Relaxed structures: MgHgO2

In MgHgO2, every O atom was replaced by S or Se. Each began in the structure of MgHgO2, and the atoms and the lattice relaxed within its symmetry.

MgHgO2 (R-3m), relaxed in PBEsol+D3(BJ) (VASP):
{"group": "R-3m", "cell": {"a": 3.158, "c": 18.01}, "sites": [["Hg", "3b", 0, 0, 0.5], ["Mg", "3a", 0, 0, 0], ["O", "6c", 0, 0, 0.3899]]}

MgHgO2 (R-3m), relaxed in SG4 (VASP):
{"group": "R-3m", "cell": {"a": 3.197, "c": 18.065}, "sites": [["Hg", "3b", 0, 0, 0.5], ["Mg", "3a", 0, 0, 0], ["O", "6c", 0, 0, 0.3898]]}

MgHgO2 (R-3m), relaxed in r2SCAN+D3(BJ) (our DFT code):
{"group": "R-3m", "cell": {"a": 3.178, "c": 18.012}, "sites": [["Hg", "3b", 0, 0, 0.5], ["Mg", "3a", 0, 0, 0], ["O", "6c", 0, 0, 0.3905]]}

MgHgO2 (R-3m), relaxed in LDA (SIESTA):
{"group": "R-3m", "cell": {"a": 3.14, "c": 17.927}, "sites": [["Hg", "3b", 0, 0, 0.5], ["Mg", "3a", 0, 0, 0], ["O", "6c", 0, 0, 0.39]]}

MgHgS2 (R-3m), relaxed in r2SCAN (our DFT code):
{"group": "R-3m", "cell": {"a": 3.943, "c": 21.512}, "sites": [["Hg", "3b", 0, 0, 0.5], ["Mg", "3a", 0, 0, 0], ["S", "6c", 0, 0, 0.3924]]}

MgHgS2 (R-3m), relaxed in PBEsol+D3(BJ) (VASP):
{"group": "R-3m", "cell": {"a": 3.855, "c": 21.321}, "sites": [["Hg", "3b", 0, 0, 0.5], ["Mg", "3a", 0, 0, 0], ["S", "6c", 0, 0, 0.392]]}

MgHgS2 (R-3m), relaxed in SG4 (VASP):
{"group": "R-3m", "cell": {"a": 3.928, "c": 21.343}, "sites": [["Hg", "3b", 0, 0, 0.5], ["Mg", "3a", 0, 0, 0], ["S", "6c", 0, 0, 0.3916]]}

MgHgS2 (R-3m), relaxed in r2SCAN+D3(BJ) (our DFT code):
{"group": "R-3m", "cell": {"a": 3.902, "c": 21.481}, "sites": [["Hg", "3b", 0, 0, 0.5], ["Mg", "3a", 0, 0, 0], ["S", "6c", 0, 0, 0.3925]]}

MgHgS2 (R-3m), relaxed in LDA (SIESTA):
{"group": "R-3m", "cell": {"a": 3.761, "c": 21.467}, "sites": [["Hg", "3b", 0, 0, 0.5], ["Mg", "3a", 0, 0, 0], ["S", "6c", 0, 0, 0.393]]}

MgHgSe2 (R-3m), relaxed in r2SCAN (our DFT code):
{"group": "R-3m", "cell": {"a": 4.16, "c": 22.545}, "sites": [["Hg", "3b", 0, 0, 0.5], ["Mg", "3a", 0, 0, 0], ["Se", "6c", 0, 0, 0.3917]]}

MgHgSe2 (R-3m), relaxed in PBEsol (our DFT code):
{"group": "R-3m", "cell": {"a": 4.158, "c": 22.343}, "sites": [["Hg", "3b", 0, 0, 0.5], ["Mg", "3a", 0, 0, 0], ["Se", "6c", 0, 0, 0.391]]}

MgHgSe2 (R-3m), relaxed in SG4 (VASP):
{"group": "R-3m", "cell": {"a": 4.151, "c": 22.377}, "sites": [["Hg", "3b", 0, 0, 0.5], ["Mg", "3a", 0, 0, 0], ["Se", "6c", 0, 0, 0.3907]]}

MgHgSe2 (R-3m), relaxed in r2SCAN+D3(BJ) (our DFT code):
{"group": "R-3m", "cell": {"a": 4.114, "c": 22.512}, "sites": [["Hg", "3b", 0, 0, 0.5], ["Mg", "3a", 0, 0, 0], ["Se", "6c", 0, 0, 0.3919]]}

MgHgSe2 (R-3m), relaxed in LDA (SIESTA):
{"group": "R-3m", "cell": {"a": 3.968, "c": 22.507}, "sites": [["Hg", "3b", 0, 0, 0.5], ["Mg", "3a", 0, 0, 0], ["Se", "6c", 0, 0, 0.3923]]}
